Relaxed structures from a DFT study of an adatom of Pt on free-standing monolayer 2H-MoS2

They can include metastable forms and reference structures, such as a clean host or a free molecule. Learned potentials proposed many of the starting structures, and made any amorphous part.

A slab (Mo36PtS72, charge +2), relaxed in rev-vdW-DF2:
109
Lattice="19.0201 0 0 -9.5101 16.4719 0 0 0 19" pbc="T T F"
S 3.167 1.829 7.339
S 6.337 1.834 7.302
S 9.51 1.834 7.286
S 12.682 1.834 7.301
S 15.853 1.829 7.338
S -1.586 4.574 7.319
S 1.586 4.574 7.319
S 4.757 4.571 7.302
S 7.926 4.576 7.286
S 11.094 4.576 7.286
S 14.263 4.571 7.301
S -3.172 7.321 7.286
S 0 7.318 7.288
S 3.172 7.32 7.286
S 6.343 7.318 7.284
S 9.51 7.319 7.284
S 12.677 7.318 7.284
S -4.756 10.064 7.285
S -1.585 10.066 7.278
S 1.585 10.066 7.278
S 4.756 10.064 7.284
S 7.93 10.066 7.298
S 11.091 10.066 7.299
S -6.341 12.811 7.317
S -3.172 12.813 7.287
S 0 12.812 7.278
S 3.172 12.813 7.286
S 6.342 12.811 7.316
S 9.51 12.815 7.336
S -4.755 15.559 7.319
S -1.584 15.559 7.287
S 1.583 15.559 7.286
S 4.755 15.559 7.317
S 0 1.81 7.408
S -7.943 15.568 7.407
S 7.943 15.568 7.406
Mo -3.167 10.978 8.85
Mo 0 10.981 8.845
Mo 3.167 10.978 8.849
Mo 1.581 13.725 8.85
Mo 3.203 -0.001 8.914
Mo 6.356 0.002 8.866
Mo 9.51 0.002 8.852
Mo 12.664 0.001 8.864
Mo 15.817 -0.001 8.913
Mo 4.763 2.75 8.883
Mo 7.929 2.749 8.858
Mo 11.09 2.749 8.857
Mo 14.257 2.75 8.881
Mo -1.602 2.775 8.914
Mo 1.602 2.775 8.915
Mo -3.179 5.504 8.865
Mo 0 5.506 8.875
Mo 3.179 5.504 8.865
Mo 6.345 5.493 8.857
Mo 9.51 5.491 8.853
Mo 12.675 5.493 8.856
Mo -1.586 8.24 8.85
Mo 1.586 8.24 8.85
Mo 4.757 8.235 8.85
Mo 7.926 8.23 8.855
Mo 11.095 8.23 8.855
Mo 14.263 8.235 8.85
Mo 6.334 10.967 8.862
Mo 9.51 10.972 8.879
Mo 12.687 10.967 8.863
Mo -7.908 13.697 8.912
Mo -4.742 13.719 8.874
Mo -1.581 13.725 8.85
Mo 4.742 13.719 8.873
Mo 7.908 13.697 8.911
Mo 0 0 8.995
S 6.361 1.833 10.434
S 9.51 1.83 10.424
S 12.659 1.833 10.433
S -1.603 4.63 10.45
S 1.602 4.63 10.45
S 4.768 4.593 10.434
S 7.93 4.579 10.424
S 11.09 4.579 10.423
S 14.252 4.592 10.433
S -3.174 7.338 10.423
S 0 7.345 10.427
S 3.174 7.338 10.423
S 6.341 7.321 10.422
S 9.51 7.316 10.422
S 12.68 7.321 10.422
S 7.917 10.047 10.431
S 11.103 10.047 10.431
S -4.743 10.055 10.423
S -1.581 10.069 10.416
S 1.582 10.069 10.415
S 4.743 10.055 10.422
S -6.302 12.769 10.448
S -3.15 12.799 10.426
S 0 12.807 10.416
S 3.15 12.8 10.425
S 6.302 12.769 10.446
S -4.699 15.544 10.449
S 4.7 15.544 10.448
S -1.569 15.552 10.424
S 1.569 15.552 10.423
S 3.196 1.845 10.464
S 15.823 1.845 10.463
S 0 1.98 10.514
S 9.51 12.781 10.461
S -7.796 15.481 10.514
S 7.796 15.481 10.513
Pt 0.001 0.001 11.722

A slab (Mo36PtS72, charge +1, net moment 1 μB), relaxed in rev-vdW-DF2:
109
Lattice="19.0201 0 0 -9.5101 16.4719 0 0 0 19" pbc="T T F"
S 3.168 1.829 7.329
S 6.338 1.833 7.299
S 9.51 1.833 7.287
S 12.682 1.833 7.299
S 15.852 1.829 7.329
S -1.587 4.575 7.312
S 1.587 4.576 7.312
S 4.757 4.572 7.299
S 7.926 4.575 7.288
S 11.094 4.576 7.288
S 14.263 4.572 7.299
S -3.172 7.321 7.288
S 0 7.319 7.291
S 3.172 7.321 7.288
S 6.343 7.319 7.287
S 9.51 7.319 7.288
S 12.677 7.319 7.287
S -4.755 10.064 7.288
S -1.585 10.065 7.284
S 1.585 10.065 7.284
S 4.755 10.064 7.288
S 7.929 10.066 7.299
S 11.091 10.066 7.298
S -6.341 12.809 7.311
S -3.171 12.812 7.29
S 0 12.811 7.284
S 3.171 12.811 7.29
S 6.34 12.809 7.311
S 9.51 12.813 7.329
S -4.754 15.558 7.311
S -1.584 15.558 7.288
S 1.584 15.557 7.287
S 4.754 15.558 7.312
S 0 1.812 7.391
S -7.941 15.565 7.391
S 7.941 15.566 7.391
Mo 3.201 0 8.905
Mo 6.353 0 8.865
Mo 9.51 0.001 8.855
Mo 12.667 0 8.865
Mo 15.819 0 8.905
Mo 4.762 2.749 8.879
Mo 7.929 2.747 8.859
Mo 11.091 2.748 8.859
Mo 14.258 2.749 8.879
Mo -1.602 2.771 8.906
Mo 1.602 2.772 8.906
Mo -3.177 5.501 8.865
Mo 0 5.502 8.874
Mo 3.177 5.501 8.866
Mo 6.344 5.492 8.859
Mo 9.51 5.49 8.856
Mo 12.676 5.492 8.859
Mo -1.586 8.239 8.855
Mo 1.586 8.239 8.856
Mo 4.757 8.235 8.855
Mo 7.926 8.231 8.859
Mo 11.095 8.231 8.859
Mo 14.264 8.235 8.855
Mo -6.334 10.969 8.865
Mo -3.168 10.978 8.855
Mo 0 10.981 8.852
Mo 3.168 10.978 8.855
Mo 6.334 10.969 8.865
Mo 9.51 10.972 8.878
Mo -7.91 13.699 8.905
Mo -4.745 13.72 8.873
Mo -1.582 13.725 8.855
Mo 1.582 13.725 8.855
Mo 4.745 13.72 8.873
Mo 7.91 13.698 8.905
Mo 0 0 8.974
S 6.357 1.832 10.435
S 9.51 1.83 10.426
S 12.663 1.832 10.435
S -1.6 4.622 10.449
S 1.6 4.622 10.449
S 4.765 4.589 10.435
S 7.929 4.577 10.427
S 11.091 4.577 10.427
S 14.255 4.589 10.435
S -3.174 7.333 10.428
S 0 7.339 10.43
S 3.174 7.333 10.428
S 6.341 7.32 10.426
S 9.51 7.316 10.427
S 12.68 7.32 10.426
S 7.918 10.05 10.435
S 11.102 10.05 10.434
S -4.746 10.056 10.427
S -1.582 10.067 10.423
S 1.582 10.067 10.423
S 4.746 10.056 10.427
S -6.307 12.775 10.448
S -3.154 12.802 10.43
S 0 12.808 10.423
S 3.154 12.802 10.43
S 6.307 12.775 10.448
S -4.707 15.546 10.448
S 4.707 15.546 10.448
S -1.572 15.553 10.427
S 1.572 15.553 10.427
S 3.192 1.842 10.459
S 15.828 1.842 10.459
S 0 1.975 10.51
S 9.51 12.785 10.458
S -7.799 15.483 10.511
S 7.799 15.483 10.511
Pt -0.001 0 11.716

A slab (Mo36PtS72), relaxed in rev-vdW-DF2:
109
Lattice="19.0201 0 0 -9.5101 16.4719 0 0 0 19" pbc="T T F"
S 3.164 1.826 7.334
S 6.335 1.832 7.305
S 9.51 1.832 7.295
S 12.686 1.832 7.305
S 15.857 1.826 7.334
S -1.583 4.567 7.316
S 1.584 4.567 7.316
S 4.754 4.57 7.305
S 7.925 4.575 7.296
S 11.096 4.575 7.296
S 14.267 4.57 7.305
S -3.17 7.319 7.294
S 0 7.315 7.298
S 3.17 7.319 7.295
S 6.342 7.32 7.295
S 9.51 7.321 7.296
S 12.679 7.32 7.295
S -4.756 10.067 7.294
S -1.585 10.066 7.291
S 1.586 10.066 7.291
S 4.757 10.067 7.295
S 7.93 10.07 7.306
S 11.091 10.07 7.305
S -6.346 12.816 7.316
S -3.174 12.814 7.298
S 0 12.812 7.291
S 3.175 12.814 7.298
S 6.347 12.817 7.316
S 9.51 12.819 7.334
S -4.763 15.56 7.316
S -1.586 15.558 7.294
S 1.587 15.558 7.294
S 4.763 15.56 7.316
S 0 1.801 7.393
S -7.95 15.571 7.393
S 7.951 15.571 7.393
Mo 3.193 0.003 8.912
Mo 6.348 -0.001 8.871
Mo 9.51 0 8.861
Mo 12.672 -0.001 8.871
Mo 15.828 0.003 8.912
Mo 4.76 2.748 8.885
Mo 7.927 2.746 8.866
Mo 11.094 2.746 8.866
Mo 14.261 2.748 8.885
Mo 1.599 2.763 8.912
Mo 17.421 2.763 8.912
Mo -3.173 5.498 8.871
Mo 0 5.496 8.88
Mo 3.173 5.498 8.871
Mo 6.342 5.492 8.866
Mo 9.51 5.49 8.863
Mo 12.679 5.491 8.866
Mo -4.755 8.236 8.861
Mo -1.585 8.238 8.861
Mo 1.586 8.238 8.861
Mo 4.755 8.236 8.861
Mo 7.925 8.234 8.866
Mo 11.096 8.234 8.866
Mo -6.335 10.975 8.871
Mo -3.168 10.98 8.861
Mo 0 10.981 8.858
Mo 3.169 10.98 8.861
Mo 6.336 10.975 8.871
Mo 9.51 10.976 8.885
Mo -4.749 13.723 8.879
Mo -1.583 13.725 8.861
Mo 1.583 13.725 8.861
Mo 4.75 13.723 8.88
Mo 7.917 13.706 8.912
Mo 11.104 13.705 8.912
Mo 0 0 8.972
S 6.353 1.83 10.441
S 9.51 1.829 10.431
S 12.668 1.83 10.441
S 4.762 4.586 10.441
S 7.928 4.577 10.432
S 11.093 4.577 10.432
S 14.259 4.586 10.441
S -3.171 7.33 10.432
S 0 7.334 10.435
S 3.172 7.33 10.433
S 6.339 7.321 10.432
S 9.51 7.318 10.432
S 12.682 7.321 10.432
S -4.747 10.06 10.432
S -1.582 10.067 10.428
S 1.583 10.067 10.428
S 4.748 10.06 10.433
S 7.92 10.055 10.441
S 11.101 10.055 10.441
S -3.158 12.805 10.435
S 0 12.808 10.428
S 3.159 12.805 10.435
S -1.575 15.553 10.432
S 1.576 15.553 10.432
S 3.187 1.84 10.469
S 15.833 1.84 10.469
S -1.597 4.61 10.456
S 1.597 4.61 10.456
S -6.315 12.783 10.455
S 6.316 12.783 10.456
S 9.511 12.792 10.469
S -4.718 15.549 10.455
S 4.719 15.55 10.455
S 0 1.986 10.554
S -7.789 15.479 10.554
S 7.79 15.479 10.554
Pt 0 0 11.709

A slab (Mo36PtS72, charge -1, net moment 1 μB), relaxed in rev-vdW-DF2:
109
Lattice="19.0201 0 0 -9.5101 16.4719 0 0 0 19" pbc="T T F"
S 9.51 1.83 7.245
S 7.923 4.575 7.245
S 11.097 4.575 7.245
S -3.169 7.318 7.246
S 0 7.315 7.249
S 3.168 7.318 7.246
S 6.34 7.321 7.245
S 9.51 7.323 7.245
S 12.68 7.321 7.245
S -4.756 10.069 7.246
S -1.585 10.066 7.242
S 1.585 10.066 7.242
S 4.756 10.069 7.246
S -3.175 12.814 7.249
S 0 12.812 7.242
S 3.175 12.814 7.249
S -1.588 15.557 7.246
S 1.588 15.557 7.246
S 0 1.798 7.333
S 3.159 1.824 7.283
S 6.333 1.83 7.253
S 12.687 1.83 7.253
S 15.861 1.824 7.283
S -1.582 4.564 7.266
S 1.582 4.564 7.266
S 4.751 4.57 7.253
S 14.269 4.57 7.253
S 7.928 10.073 7.253
S 11.092 10.073 7.253
S -6.349 12.82 7.266
S 6.349 12.82 7.265
S 9.51 12.824 7.283
S -7.953 15.573 7.333
S -4.766 15.56 7.266
S 4.766 15.56 7.265
S 7.953 15.573 7.333
Mo 6.345 -0.001 8.821
Mo 12.675 -0.001 8.821
Mo 4.759 2.748 8.828
Mo 7.925 2.745 8.814
Mo 11.095 2.745 8.814
Mo 14.261 2.748 8.828
Mo -3.172 5.496 8.821
Mo 0 5.495 8.829
Mo 3.172 5.496 8.821
Mo 6.34 5.491 8.814
Mo 9.51 5.491 8.811
Mo 12.68 5.491 8.814
Mo -4.753 8.237 8.812
Mo -1.585 8.239 8.812
Mo 1.585 8.239 8.812
Mo 4.753 8.237 8.811
Mo 7.924 8.236 8.814
Mo 11.096 8.236 8.814
Mo -6.337 10.977 8.821
Mo -3.168 10.98 8.812
Mo 0 10.981 8.809
Mo 3.168 10.98 8.812
Mo 6.337 10.977 8.821
Mo 9.51 10.976 8.827
Mo -4.751 13.724 8.829
Mo -1.583 13.725 8.812
Mo 1.583 13.725 8.812
Mo 4.751 13.724 8.828
Mo 0 16.47 8.812
Mo 0 0 8.921
Mo -1.588 2.757 8.858
Mo 1.588 2.757 8.858
Mo -7.916 13.718 8.857
Mo 7.916 13.718 8.857
Mo -6.328 16.468 8.858
Mo 6.328 16.468 8.857
S 3.183 1.838 10.418
S 6.348 1.832 10.388
S 9.51 1.829 10.38
S 12.673 1.832 10.388
S 15.837 1.838 10.418
S -1.591 4.604 10.406
S 1.591 4.603 10.406
S 4.76 4.581 10.388
S 7.927 4.577 10.379
S 11.093 4.577 10.379
S 14.26 4.581 10.388
S -3.17 7.328 10.382
S 0 7.331 10.385
S 3.17 7.328 10.382
S 6.339 7.321 10.38
S 9.51 7.319 10.379
S 12.681 7.321 10.38
S -4.749 10.062 10.382
S -1.582 10.068 10.38
S 1.582 10.068 10.379
S 4.749 10.062 10.382
S 7.923 10.059 10.388
S 11.097 10.059 10.388
S -6.319 12.792 10.406
S -3.161 12.806 10.385
S 0 12.808 10.379
S 3.161 12.806 10.385
S 6.319 12.792 10.405
S 9.51 12.797 10.418
S -4.728 15.548 10.406
S 4.728 15.548 10.405
S -1.578 15.553 10.382
S 1.579 15.553 10.382
S 0 1.948 10.518
S -7.823 15.498 10.518
S 7.823 15.498 10.518
Pt -0.001 0.001 11.758
